Relaxed surfaces of Zr4In2N (I41/amd)

Miller indices refer to the conventional cell with roughly a = 4.4 Å, c = 27.8 Å. A slab's termination, or an adsorbate's site, needn't be the most stable one. Unless it was free, the lattice is the bulk crystal's, which may come from another functional.

A (001) slab (4 In, 2 N and 8 Zr atoms), relaxed in RPBE:
14
Lattice="4.46 0 0 0 4.46 0 0 0 26.7654" pbc="T T F"
In 2.23 1.115 7.516
Zr 0 3.345 7.605
Zr 0 1.115 9.838
N 0 3.345 9.854
Zr 2.23 3.345 9.881
In 2.23 1.115 12.142
Zr 0 3.345 12.176
In 0 1.115 14.623
Zr 2.23 3.345 14.589
Zr 2.23 1.115 16.928
Zr 0 3.345 16.885
N 2.23 3.345 16.912
In 0 1.115 19.25
Zr 2.23 3.345 19.16

A (001) slab with H added as an adsorbate (1 H, 8 In, 4 N and 16 Zr atoms), relaxed in RPBE with the first 18 atoms held:
29
Lattice="4.46 4.46 0 -4.46 4.46 0 0 0 26.7654" pbc="T T F"
In -2.23 5.575 6.266
In 2.23 5.575 6.266
Zr 0 3.345 6.355
Zr 0 7.805 6.355
Zr 0 1.115 8.588
Zr -2.23 3.345 8.631
N 0 3.345 8.604
Zr 2.23 3.345 8.631
Zr 0 5.575 8.588
N 0 7.805 8.604
Zr 0 3.345 10.926
In -2.23 5.575 10.892
In 2.23 5.575 10.892
Zr 0 7.805 10.926
Zr -2.23 3.345 13.339
Zr 2.23 3.345 13.339
In 0 1.115 13.373
In 0 5.575 13.373
Zr 0 3.374 15.579
Zr 0 7.773 15.648
N -2.232 3.345 15.663
N 2.232 3.345 15.663
Zr -2.261 5.574 15.669
Zr 2.261 5.574 15.669
H 0 3.374 17.573
Zr -2.072 3.344 17.904
Zr 2.072 3.344 17.904
In 0 0.932 18.075
In 0 5.763 18.084

A (001) slab with H added as an adsorbate (1 H, 8 In, 4 N and 16 Zr atoms), relaxed in RPBE with the first 18 atoms held:
29
Lattice="4.46 4.46 0 -4.46 4.46 0 0 0 26.7654" pbc="T T F"
In -2.23 5.575 6.266
In 2.23 5.575 6.266
Zr 0 3.345 6.355
Zr 0 7.805 6.355
Zr 0 1.115 8.588
Zr -2.23 3.345 8.631
N 0 3.345 8.604
Zr 2.23 3.345 8.631
Zr 0 5.575 8.588
N 0 7.805 8.604
Zr 0 3.345 10.926
In -2.23 5.575 10.892
In 2.23 5.575 10.892
Zr 0 7.805 10.926
Zr -2.23 3.345 13.339
Zr 2.23 3.345 13.339
In 0 1.115 13.373
In 0 5.575 13.373
N -2.242 3.334 15.632
Zr -0.002 3.369 15.637
Zr -0.015 7.795 15.625
N 2.214 3.327 15.704
Zr -2.215 5.566 15.681
Zr 2.228 5.565 15.669
In 0.021 1.146 17.86
Zr -2.259 3.331 17.854
Zr 2.339 3.434 17.987
In 0.01 5.576 18.019
H 3.485 4.521 19.271

A (001) slab with H added as an adsorbate (1 H, 8 In, 4 N and 16 Zr atoms), relaxed in RPBE with the first 18 atoms held:
29
Lattice="4.46 4.46 0 -4.46 4.46 0 0 0 26.7654" pbc="T T F"
In -2.23 5.575 6.266
In 2.23 5.575 6.266
Zr 0 3.345 6.355
Zr 0 7.805 6.355
Zr 0 1.115 8.588
Zr -2.23 3.345 8.631
N 0 3.345 8.604
Zr 2.23 3.345 8.631
Zr 0 5.575 8.588
N 0 7.805 8.604
Zr 0 3.345 10.926
In -2.23 5.575 10.892
In 2.23 5.575 10.892
Zr 0 7.805 10.926
Zr -2.23 3.345 13.339
Zr 2.23 3.345 13.339
In 0 1.115 13.373
In 0 5.575 13.373
Zr -0.015 3.345 15.64
N 2.222 3.345 15.648
Zr 0.005 7.805 15.616
N -2.235 3.345 15.712
Zr -2.234 5.574 15.668
Zr 2.226 5.576 15.668
In -0.012 1.105 17.937
Zr 2.199 3.345 17.877
In -0.012 5.585 17.937
Zr -2.173 3.345 18.018
H -0.956 3.345 19.532
